Relaxed structures: R-3c GaF3(0001) on P63/mmc MoTe2(0001)

4 cells of GaF3(0001) on 7 of MoTe2(0001), with [11-20] along [5-4-10]; the film is strained by −2.9% and −2.9% in the plane and +2.7% along its normal. The learned potential PET-MAD placed the film on the substrate, for up to three pairs of terminations. DFT then relaxed up to 6 Å on each side of the interface, with the rest of the substrate held and the rest of the film rigid, and the same atoms of each slab alone.

The interface (108 F, 36 Ga, 28 Mo and 56 Te atoms), relaxed in r2SCAN+rVV10:
228
Lattice="-1.7729 9.2123 0 -7.0916 -6.1415 0 0 0 61.44" pbc="T T F"
Te -7.097 -2.047 6.586
Te -3.551 -2.047 6.586
Te -5.324 1.024 6.586
Te -1.778 1.024 6.586
Te -7.097 4.094 6.586
Te -3.551 4.094 6.586
Te -1.778 7.165 6.586
Mo -7.099 -4.094 8.375
Mo -5.326 -1.023 8.375
Mo -1.78 -1.023 8.375
Mo -7.099 2.048 8.375
Mo -3.553 2.048 8.375
Mo -5.326 5.119 8.375
Mo -1.78 5.119 8.375
Te -7.098 -2.047 10.169
Te -3.552 -2.047 10.169
Te -5.325 1.023 10.169
Te -1.779 1.023 10.169
Te -7.098 4.094 10.169
Te -3.552 4.094 10.169
Te -1.779 7.165 10.169
Te -7.092 -4.094 13.647
Te -5.319 -1.024 13.647
Te -1.773 -1.024 13.647
Te -7.092 2.047 13.647
Te -3.546 2.047 13.647
Te -5.319 5.118 13.647
Te -1.773 5.118 13.647
Mo -7.092 -2.047 15.442
Mo -3.546 -2.047 15.442
Mo -5.319 1.024 15.442
Mo -1.773 1.024 15.442
Mo -7.092 4.094 15.442
Mo -3.546 4.094 15.442
Mo -1.773 7.165 15.442
Te -7.092 -4.094 17.238
Te -5.319 -1.024 17.238
Te -1.773 -1.024 17.238
Te -7.092 2.047 17.238
Te -3.546 2.047 17.238
Te -5.319 5.118 17.238
Te -1.773 5.118 17.238
Te -7.092 -2.047 20.767
Te -3.546 -2.047 20.767
Te -5.319 1.024 20.767
Te -1.773 1.024 20.767
Te -7.092 4.094 20.767
Te -3.546 4.094 20.767
Te -1.773 7.165 20.767
Mo -7.092 -4.094 22.562
Mo -5.319 -1.024 22.562
Mo -1.773 -1.024 22.562
Mo -7.092 2.047 22.562
Mo -3.546 2.047 22.562
Mo -5.319 5.118 22.562
Mo -1.773 5.118 22.562
Te -7.092 -2.047 24.357
Te -3.546 -2.047 24.357
Te -5.319 1.024 24.357
Te -1.773 1.024 24.357
Te -7.092 4.094 24.357
Te -3.546 4.094 24.357
Te -1.773 7.165 24.357
Te -7.119 -4.082 27.813
Te -5.337 -1.014 27.815
Te -1.794 -1.015 27.814
Te -7.117 2.06 27.82
Te -3.577 2.061 27.817
Te -5.341 5.125 27.82
Te -1.808 5.133 27.816
Mo -7.125 -2.028 29.596
Mo -3.561 -2.043 29.608
Mo -5.346 1.031 29.608
Mo -1.808 1.033 29.6
Mo -7.117 4.111 29.61
Mo -3.575 4.103 29.618
Mo -1.798 7.176 29.611
Te -7.134 -4.068 31.375
Te -5.338 -1.026 31.381
Te -1.791 -1.003 31.401
Te -3.577 2.046 31.401
Te -7.116 2.065 31.398
Te -5.347 5.132 31.411
Te -1.8 5.13 31.401
F -5.764 -4.939 33.968
F -6.887 -0.098 33.953
F -1.961 3.048 34.226
F -3.355 6.259 34.297
F -3.693 -1.08 34.375
F -4.808 3.293 34.459
Ga -3.309 2.986 35.338
Ga -2.455 -1.86 35.356
Ga -6.754 -0.217 35.647
Ga -5.778 -4.855 35.666
F -4.25 1.67 36.408
F -7.02 -5.896 36.519
F -6.301 -3.293 36.454
F -3.527 -2.928 36.503
F -7.922 -1.302 36.533
F -7.161 1.344 36.512
F -5.286 -0.688 36.591
F -2.606 -0.376 36.621
F -3.529 4.357 36.625
F -2.662 7.073 36.573
F -1.848 2.4 36.665
F -6.157 3.865 36.702
Ga -4.002 0.301 37.652
Ga -8.609 1.811 37.711
Ga -0.646 3.314 37.692
Ga -4.924 4.91 37.731
F -5.471 0.902 38.733
F -7.417 -4.317 38.795
F -4.61 -3.735 38.794
F -6.474 -1.9 38.76
F -3.91 -1.207 38.794
F -1.097 -0.68 38.848
F -8.304 0.307 38.794
F -2.886 1.239 38.826
F -7.353 2.724 38.79
F -4.761 3.404 38.838
F -1.984 3.934 38.848
F -3.775 5.884 38.826
Ga -4.998 -2.26 39.913
Ga -1.442 0.811 39.94
Ga -5.873 2.332 39.915
Ga -2.324 5.42 39.939
F -7.08 -5.731 41.04
F -3.534 -2.66 41.04
F -7.966 -1.125 41.04
F -5.375 -0.807 41.045
F -4.42 1.946 41.04
F -1.829 2.263 41.045
F -6.262 3.799 41.045
F -2.716 6.869 41.045
F -6.054 -3.318 41.053
F -2.508 -0.247 41.053
F -6.94 1.288 41.053
F -3.394 4.359 41.053
Ga -5.879 -4.82 42.172
Ga -2.333 -1.75 42.172
Ga -6.766 -0.214 42.172
Ga -3.22 2.857 42.172
F -7.276 -4.231 43.289
F -4.676 -3.917 43.304
F -6.575 -1.71 43.304
F -3.73 -1.16 43.289
F -1.13 -0.846 43.304
F -8.163 0.375 43.289
F -5.563 0.689 43.304
F -3.029 1.36 43.304
F -7.461 2.896 43.304
F -4.617 3.446 43.289
F -2.017 3.76 43.304
F -3.915 5.967 43.304
Ga -7.65 -2.776 44.426
Ga -4.104 0.294 44.426
Ga -8.536 1.83 44.426
Ga -4.99 4.901 44.426
F -6.193 -3.172 45.552
F -3.602 -2.855 45.557
F -5.167 -0.759 45.565
F -2.647 -0.101 45.552
F -0.057 0.216 45.557
F -7.08 1.434 45.552
F -4.489 1.752 45.557
F -1.621 2.312 45.565
F -6.054 3.847 45.565
F -3.534 4.505 45.552
F -0.943 4.822 45.557
F -2.508 6.918 45.565
Ga -4.993 -2.262 46.684
Ga -1.447 0.809 46.684
Ga -5.879 2.345 46.684
Ga -2.333 5.415 46.684
F -7.336 -4.429 47.816
F -4.802 -3.757 47.816
F -6.39 -1.672 47.801
F -3.79 -1.358 47.816
F -1.256 -0.687 47.816
F -8.222 0.177 47.816
F -5.688 0.849 47.816
F -2.844 1.399 47.801
F -7.276 2.934 47.801
F -4.676 3.248 47.816
F -2.143 3.919 47.816
F -3.73 6.005 47.801
Ga -5.888 -4.829 48.926
Ga -2.316 -1.749 48.943
Ga -6.775 -0.223 48.926
Ga -3.202 2.857 48.943
F -3.454 -2.795 50.023
F -5.312 -0.672 50.024
F -2.732 -0.276 50.037
F -4.341 1.811 50.023
F -6.198 3.934 50.024
F -3.618 4.33 50.037
F -6.972 -5.85 50.092
F -6.241 -3.369 50.058
F -7.858 -1.243 50.092
F -7.127 1.237 50.058
F -1.725 2.495 50.093
F -2.611 7.102 50.093
Ga -4.178 0.299 51.125
Ga -5.064 4.905 51.125
Ga -7.574 -2.734 51.221
Ga -8.46 1.872 51.221
F -2.893 1.323 52.093
F -3.779 5.929 52.093
F -4.654 -3.721 52.264
F -6.336 -1.872 52.259
F -1.048 -0.66 52.348
F -5.541 0.885 52.264
F -7.222 2.734 52.259
F -1.935 3.947 52.348
F -3.813 -1.067 52.351
F -4.7 3.539 52.351
F -0.383 1.94 52.498
F -1.269 6.546 52.498
Ga -1.619 0.831 53.281
Ga -2.506 5.438 53.281
Ga -4.708 -2.275 53.514
Ga -5.594 2.332 53.514
F -4.094 1.778 54.28
F -4.98 6.384 54.28
F -5.746 -1.62 54.731
F -6.633 2.986 54.731
F -1.628 0.451 54.936
F -2.514 5.057 54.936

The strained slab of R-3c GaF3(0001) alone (108 F and 36 Ga atoms), relaxed in r2SCAN+rVV10:
144
Lattice="-1.7729 9.2123 0 -7.0916 -6.1415 0 0 0 34.56" pbc="T T F"
F -6.848 -0.03 6.805
F -3.014 2.749 6.807
F -6.311 -4.505 6.88
F -2.92 -1.328 6.881
F -5.784 3.57 7.552
F -3.809 5.378 7.55
Ga -3.987 3.422 8.035
Ga -4.146 7.091 8.304
Ga -7.425 4.316 8.41
Ga -6.761 -0.223 8.492
F -4.36 1.763 9.153
F -6.934 -5.967 9.283
F -7.907 -1.327 9.328
F -5.225 -0.68 9.316
F -2.572 6.994 9.296
F -6.193 -3.361 9.379
F -2.673 -0.471 9.402
F -7.128 1.309 9.414
F -1.772 2.393 9.445
F -3.564 -2.955 9.473
F -3.683 4.198 9.684
F -6.31 3.902 9.843
Ga -3.993 0.384 10.399
Ga -8.593 1.853 10.544
Ga -0.627 3.245 10.488
Ga -5.027 4.907 10.768
F -5.461 0.944 11.541
F -6.502 -1.89 11.591
F -3.978 -1.144 11.627
F -1.131 -0.668 11.635
F -2.887 1.258 11.629
F -1.269 6.468 11.616
F -7.41 -4.325 11.69
F -7.408 2.708 11.724
F -1.955 3.954 11.69
F -3.795 5.918 11.708
F -4.674 -3.739 11.794
F -4.745 3.417 11.83
Ga -5.04 -2.205 12.773
Ga -1.463 0.819 12.789
Ga -5.9 2.32 12.788
Ga -2.332 5.415 12.792
F -7.103 -5.719 13.909
F -6.077 -3.307 13.923
F -3.557 -2.648 13.909
F -7.989 -1.113 13.909
F -5.398 -0.796 13.915
F -2.531 -0.236 13.923
F -6.963 1.3 13.923
F -4.443 1.958 13.909
F -1.853 2.275 13.915
F -6.285 3.81 13.915
F -3.418 4.37 13.923
F -2.739 6.881 13.915
Ga -5.902 -4.809 15.042
Ga -2.356 -1.738 15.042
Ga -6.789 -0.203 15.042
Ga -3.243 2.868 15.042
F -7.299 -4.22 16.159
F -4.699 -3.906 16.174
F -6.598 -1.699 16.174
F -3.753 -1.149 16.159
F -1.154 -0.835 16.174
F -8.186 0.387 16.159
F -5.586 0.701 16.174
F -3.052 1.372 16.174
F -7.484 2.907 16.174
F -4.64 3.457 16.159
F -2.04 3.771 16.174
F -3.939 5.978 16.174
Ga -7.673 -2.765 17.296
Ga -4.127 0.306 17.296
Ga -8.559 1.841 17.296
Ga -5.013 4.912 17.296
F -6.216 -3.16 18.422
F -3.625 -2.843 18.427
F -5.19 -0.748 18.435
F -2.67 -0.089 18.422
F -0.08 0.228 18.427
F -7.103 1.446 18.422
F -4.512 1.763 18.427
F -1.645 2.323 18.435
F -6.077 3.859 18.435
F -3.557 4.517 18.422
F -0.966 4.834 18.427
F -2.531 6.929 18.435
Ga -5.016 -2.25 19.554
Ga -1.47 0.821 19.554
Ga -5.902 2.356 19.554
Ga -2.356 5.427 19.554
F -7.359 -4.417 20.686
F -4.825 -3.746 20.686
F -6.413 -1.661 20.671
F -3.813 -1.347 20.686
F -1.279 -0.675 20.686
F -8.245 0.189 20.686
F -5.711 0.86 20.686
F -2.867 1.41 20.671
F -7.299 2.946 20.671
F -4.699 3.26 20.686
F -2.166 3.931 20.686
F -3.754 6.016 20.671
Ga -5.911 -4.817 21.796
Ga -2.339 -1.738 21.812
Ga -6.798 -0.211 21.796
Ga -3.225 2.868 21.812
F -6.264 -3.357 22.927
F -3.477 -2.784 22.893
F -5.335 -0.66 22.893
F -2.755 -0.265 22.907
F -7.15 1.249 22.927
F -4.364 1.823 22.893
F -6.221 3.946 22.893
F -3.641 4.342 22.907
F -6.995 -5.838 22.962
F -7.881 -1.232 22.962
F -1.748 2.507 22.962
F -2.634 7.113 22.962
Ga -4.201 0.31 23.995
Ga -5.087 4.917 23.995
Ga -7.597 -2.722 24.091
Ga -8.483 1.884 24.091
F -2.916 1.334 24.963
F -3.802 5.941 24.963
F -4.677 -3.709 25.134
F -6.359 -1.86 25.129
F -5.564 0.897 25.134
F -7.245 2.746 25.129
F -3.837 -1.055 25.221
F -1.071 -0.648 25.217
F -4.723 3.551 25.221
F -1.958 3.958 25.217
F -0.406 1.951 25.367
F -1.292 6.558 25.367
Ga -1.643 0.843 26.15
Ga -2.529 5.449 26.15
Ga -4.731 -2.263 26.384
Ga -5.617 2.343 26.384
F -4.117 1.79 27.15
F -5.003 6.396 27.15
F -5.769 -1.608 27.6
F -6.656 2.998 27.6
F -1.651 0.463 27.806
F -2.537 5.069 27.806

The interface (108 F, 36 Ga, 28 Mo and 56 Te atoms), relaxed in r2SCAN+rVV10:
228
Lattice="-1.7729 9.2123 0 -7.0916 -6.1415 0 0 0 64" pbc="T T F"
Te -7.097 -2.047 6.997
Te -3.551 -2.047 6.997
Te -5.324 1.024 6.997
Te -1.778 1.024 6.997
Te -7.097 4.094 6.997
Te -3.551 4.094 6.997
Te -1.778 7.165 6.997
Mo -7.099 -4.094 8.787
Mo -5.326 -1.023 8.787
Mo -1.78 -1.023 8.787
Mo -7.099 2.048 8.787
Mo -3.553 2.048 8.787
Mo -5.326 5.119 8.787
Mo -1.78 5.119 8.787
Te -7.098 -2.047 10.58
Te -3.552 -2.047 10.58
Te -5.325 1.023 10.58
Te -1.779 1.023 10.58
Te -7.098 4.094 10.58
Te -3.552 4.094 10.58
Te -1.779 7.165 10.58
Te -7.092 -4.094 14.058
Te -5.319 -1.024 14.058
Te -1.773 -1.024 14.058
Te -7.092 2.047 14.058
Te -3.546 2.047 14.058
Te -5.319 5.118 14.058
Te -1.773 5.118 14.058
Mo -7.092 -2.047 15.854
Mo -3.546 -2.047 15.854
Mo -5.319 1.024 15.854
Mo -1.773 1.024 15.854
Mo -7.092 4.094 15.854
Mo -3.546 4.094 15.854
Mo -1.773 7.165 15.854
Te -7.092 -4.094 17.649
Te -5.319 -1.024 17.649
Te -1.773 -1.024 17.649
Te -7.092 2.047 17.649
Te -3.546 2.047 17.649
Te -5.319 5.118 17.649
Te -1.773 5.118 17.649
Te -7.092 -2.047 21.178
Te -3.546 -2.047 21.178
Te -5.319 1.024 21.178
Te -1.773 1.024 21.178
Te -7.092 4.094 21.178
Te -3.546 4.094 21.178
Te -1.773 7.165 21.178
Mo -7.092 -4.094 22.973
Mo -5.319 -1.024 22.973
Mo -1.773 -1.024 22.973
Mo -7.092 2.047 22.973
Mo -3.546 2.047 22.973
Mo -5.319 5.118 22.973
Mo -1.773 5.118 22.973
Te -7.092 -2.047 24.769
Te -3.546 -2.047 24.769
Te -5.319 1.024 24.769
Te -1.773 1.024 24.769
Te -7.092 4.094 24.769
Te -3.546 4.094 24.769
Te -1.773 7.165 24.769
Te -7.087 -4.095 28.236
Te -5.318 -1.029 28.226
Te -1.768 -1.019 28.229
Te -3.544 2.044 28.228
Te -7.093 2.052 28.227
Te -5.312 5.121 28.231
Te -1.764 5.12 28.23
Mo -7.088 -2.049 30.026
Mo -3.54 -2.04 30.02
Mo -5.328 1.016 30.012
Mo -1.771 1.022 30.025
Mo -7.085 4.095 30.026
Mo -3.536 4.093 30.017
Mo -1.772 7.167 30.022
Te -7.086 -4.097 31.816
Te -5.315 -1.023 31.817
Te -1.769 -1.02 31.821
Te -7.089 2.046 31.814
Te -3.564 2.039 31.797
Te -5.298 5.127 31.801
Te -1.769 5.123 31.816
F -2.047 2.863 34.396
F -6.802 4.276 34.415
Ga -2.163 3.017 36.101
Ga -6.667 4.517 36.106
F -2.842 -0.643 36.629
F -5.218 5.759 36.574
F -7.844 -1.866 36.655
F -7.222 0.907 36.657
F -3.128 4.441 36.734
F -5.784 -3.244 36.787
F -3.529 1.869 36.803
F -8.013 3.392 36.871
F -1.081 1.929 37.128
F -5.548 3.444 37.114
Ga -3.409 0.343 37.935
Ga -7.098 -2.871 38.038
Ga -7.846 1.857 37.962
Ga -4.45 4.801 37.988
F -4.926 0.886 38.892
F -2.275 8.534 38.933
F -5.891 -1.858 39.043
F -3.232 5.804 39.004
F -3.383 -1.224 39.079
F -7.818 0.29 39.084
F -1.428 3.854 39.129
F -5.857 5.409 39.088
F -6.778 -4.312 39.213
F -2.319 1.177 39.18
F -6.755 2.714 39.192
F -4.133 3.369 39.181
Ga -4.418 -2.301 40.19
Ga -0.823 0.723 40.221
Ga -5.25 2.262 40.213
Ga -1.78 5.371 40.193
F -5.483 -3.373 41.323
F -7.398 -1.19 41.312
F -4.779 -0.844 41.313
F -1.932 -0.327 41.303
F -6.356 1.202 41.294
F -3.819 1.819 41.327
F -8.256 3.354 41.337
F -5.649 3.731 41.342
F -2.843 4.308 41.331
F -4.724 6.481 41.302
F -2.124 6.842 41.302
F -1.215 2.192 41.352
Ga -6.179 -0.284 42.436
Ga -2.633 2.786 42.436
Ga -7.065 4.322 42.436
Ga -3.519 7.393 42.436
F -6.679 -4.301 43.566
F -5.995 -1.782 43.561
F -3.133 -1.23 43.566
F -7.566 0.305 43.566
F -4.984 0.618 43.574
F -2.449 1.288 43.561
F -6.882 2.824 43.561
F -4.02 3.376 43.566
F -1.438 3.688 43.574
F -5.87 5.224 43.574
F -3.336 5.894 43.561
F -2.324 8.295 43.574
Ga -7.068 -2.841 44.694
Ga -3.522 0.23 44.694
Ga -7.954 1.766 44.694
Ga -4.408 4.836 44.694
F -5.614 -3.243 45.825
F -7.451 -1.374 45.811
F -4.588 -0.831 45.825
F -2.068 -0.172 45.825
F -6.501 1.363 45.825
F -3.905 1.697 45.811
F -1.042 2.24 45.825
F -8.338 3.233 45.811
F -5.474 3.775 45.825
F -2.955 4.434 45.825
F -4.792 6.303 45.811
F -1.928 6.846 45.825
Ga -4.406 -2.332 46.948
Ga -0.86 0.739 46.948
Ga -5.292 2.275 46.948
Ga -1.746 5.345 46.948
F -6.757 -4.5 48.086
F -5.793 -1.742 48.078
F -3.211 -1.43 48.086
F -7.643 0.106 48.086
F -5.109 0.777 48.073
F -2.247 1.328 48.078
F -6.679 2.864 48.078
F -4.097 3.177 48.086
F -1.563 3.847 48.073
F -5.995 5.383 48.073
F -3.133 5.935 48.078
F -2.449 8.454 48.073
Ga -6.181 -0.282 49.206
Ga -2.635 2.789 49.206
Ga -7.068 4.325 49.206
Ga -3.522 7.395 49.206
F -5.663 -3.395 50.303
F -7.276 -1.336 50.322
F -4.731 -0.706 50.349
F -2.099 -0.348 50.325
F -6.532 1.188 50.325
F -3.706 1.706 50.326
F -1.186 2.376 50.329
F -8.138 3.241 50.326
F -5.618 3.911 50.329
F -3.004 4.282 50.303
F -4.617 6.341 50.322
F -2.072 6.971 50.349
Ga -7.078 -2.836 51.426
Ga -4.419 4.841 51.426
Ga -3.497 0.206 51.457
Ga -7.929 1.742 51.457
F -6.787 -4.402 52.425
F -4.127 3.275 52.425
F -3.296 -1.318 52.539
F -7.728 0.218 52.539
F -5.965 -1.915 52.639
F -4.911 0.757 52.603
F -2.273 1.144 52.563
F -6.706 2.679 52.563
F -1.385 3.927 52.568
F -5.817 5.462 52.568
F -3.306 5.762 52.639
F -2.251 8.434 52.603
Ga -0.757 0.752 53.639
Ga -5.189 2.287 53.639
Ga -4.484 -2.302 53.695
Ga -1.824 5.375 53.695
F -0.719 2.468 54.565
F -5.151 4.003 54.565
F -3.775 1.836 54.758
F -8.208 3.371 54.758
F -5.147 -3.559 54.938
F -4.442 -1.051 54.894
F -2.488 4.118 54.938
F -1.783 6.626 54.894
F -1.838 0.427 55.108
F -6.27 1.963 55.108
Ga -2.234 2.317 55.614
Ga -6.666 3.852 55.614
F -2.188 2.445 57.321
F -6.62 3.98 57.321

The strained slab of R-3c GaF3(0001) alone (108 F and 36 Ga atoms), relaxed in r2SCAN+rVV10:
144
Lattice="-1.7729 9.2123 0 -7.0916 -6.1415 0 0 0 36" pbc="T T F"
F -2.21 2.849 6.529
F -6.635 4.381 6.534
Ga -2.167 3.002 8.23
Ga -6.596 4.53 8.229
F -7.79 -1.914 8.745
F -5.136 5.757 8.74
F -2.792 -0.641 8.838
F -7.251 0.896 8.831
F -5.732 -3.263 8.966
F -3.54 1.877 8.99
F -7.964 3.406 8.981
F -3.07 4.42 8.969
F -1.079 1.93 9.274
F -5.509 3.464 9.272
Ga -3.394 0.359 10.116
Ga -7.825 1.895 10.119
Ga -7.084 -2.871 10.175
Ga -4.422 4.805 10.175
F -4.916 0.898 11.081
F -2.252 8.574 11.086
F -5.885 -1.852 11.201
F -3.224 5.822 11.203
F -3.366 -1.194 11.278
F -7.798 0.339 11.285
F -1.399 3.885 11.272
F -5.834 5.417 11.271
F -6.766 -4.297 11.38
F -2.313 1.21 11.362
F -6.736 2.745 11.357
F -4.11 3.377 11.383
Ga -4.414 -2.289 12.354
Ga -0.813 0.745 12.389
Ga -5.246 2.277 12.391
Ga -1.757 5.387 12.358
F -5.478 -3.353 13.497
F -7.385 -1.178 13.485
F -4.768 -0.822 13.478
F -1.919 -0.307 13.476
F -6.352 1.223 13.475
F -3.817 1.831 13.512
F -1.203 2.218 13.516
F -8.25 3.375 13.508
F -5.641 3.748 13.518
F -2.826 4.32 13.496
F -4.721 6.494 13.482
F -2.113 6.854 13.478
Ga -6.171 -0.267 14.604
Ga -2.625 2.804 14.604
Ga -7.057 4.339 14.604
Ga -3.511 7.41 14.604
F -6.671 -4.284 15.735
F -5.987 -1.765 15.73
F -3.126 -1.213 15.735
F -7.558 0.322 15.735
F -4.976 0.635 15.743
F -2.441 1.306 15.73
F -6.874 2.841 15.73
F -4.012 3.393 15.735
F -1.43 3.706 15.743
F -5.862 5.241 15.743
F -3.328 5.912 15.73
F -2.317 8.312 15.743
Ga -7.06 -2.823 16.863
Ga -3.514 0.248 16.863
Ga -7.946 1.783 16.863
Ga -4.4 4.854 16.863
F -5.606 -3.226 17.994
F -7.443 -1.356 17.979
F -4.58 -0.814 17.994
F -2.061 -0.155 17.994
F -6.493 1.38 17.994
F -3.898 1.715 17.979
F -1.034 2.257 17.994
F -8.33 3.25 17.979
F -5.466 3.792 17.994
F -2.947 4.451 17.994
F -4.784 6.321 17.979
F -1.92 6.863 17.994
Ga -4.398 -2.314 19.116
Ga -0.852 0.756 19.116
Ga -5.284 2.292 19.116
Ga -1.738 5.363 19.116
F -5.785 -1.725 20.247
F -5.101 0.794 20.242
F -2.239 1.346 20.247
F -6.671 2.881 20.247
F -1.555 3.865 20.242
F -5.987 5.4 20.242
F -3.126 5.952 20.247
F -2.441 8.471 20.242
F -6.749 -4.483 20.255
F -3.203 -1.412 20.255
F -7.635 0.123 20.255
F -4.089 3.194 20.255
Ga -6.173 -0.264 21.375
Ga -2.627 2.806 21.375
Ga -7.06 4.342 21.375
Ga -3.514 7.413 21.375
F -5.655 -3.377 22.471
F -7.268 -1.319 22.49
F -4.723 -0.688 22.518
F -2.091 -0.331 22.494
F -6.524 1.205 22.494
F -3.698 1.723 22.495
F -1.178 2.393 22.498
F -8.13 3.258 22.495
F -5.61 3.928 22.498
F -2.996 4.3 22.471
F -4.609 6.358 22.49
F -2.064 6.989 22.518
Ga -7.07 -2.818 23.595
Ga -3.489 0.223 23.626
Ga -7.922 1.759 23.626
Ga -4.411 4.859 23.595
F -6.779 -4.385 24.594
F -4.12 3.292 24.594
F -3.288 -1.3 24.708
F -7.72 0.235 24.708
F -2.265 1.161 24.731
F -6.698 2.696 24.731
F -1.377 3.944 24.737
F -5.809 5.48 24.737
F -5.957 -1.897 24.808
F -4.903 0.774 24.772
F -3.298 5.78 24.808
F -2.243 8.451 24.772
Ga -0.749 0.769 25.807
Ga -5.181 2.304 25.807
Ga -4.476 -2.285 25.864
Ga -1.816 5.392 25.864
F -0.711 2.485 26.734
F -5.143 4.021 26.734
F -3.768 1.853 26.927
F -8.2 3.389 26.927
F -5.139 -3.542 27.107
F -4.435 -1.034 27.063
F -2.48 4.135 27.107
F -1.775 6.643 27.063
F -1.83 0.445 27.277
F -6.262 1.98 27.277
Ga -2.226 2.334 27.783
Ga -6.658 3.869 27.783
F -2.18 2.462 29.49
F -6.612 3.998 29.49
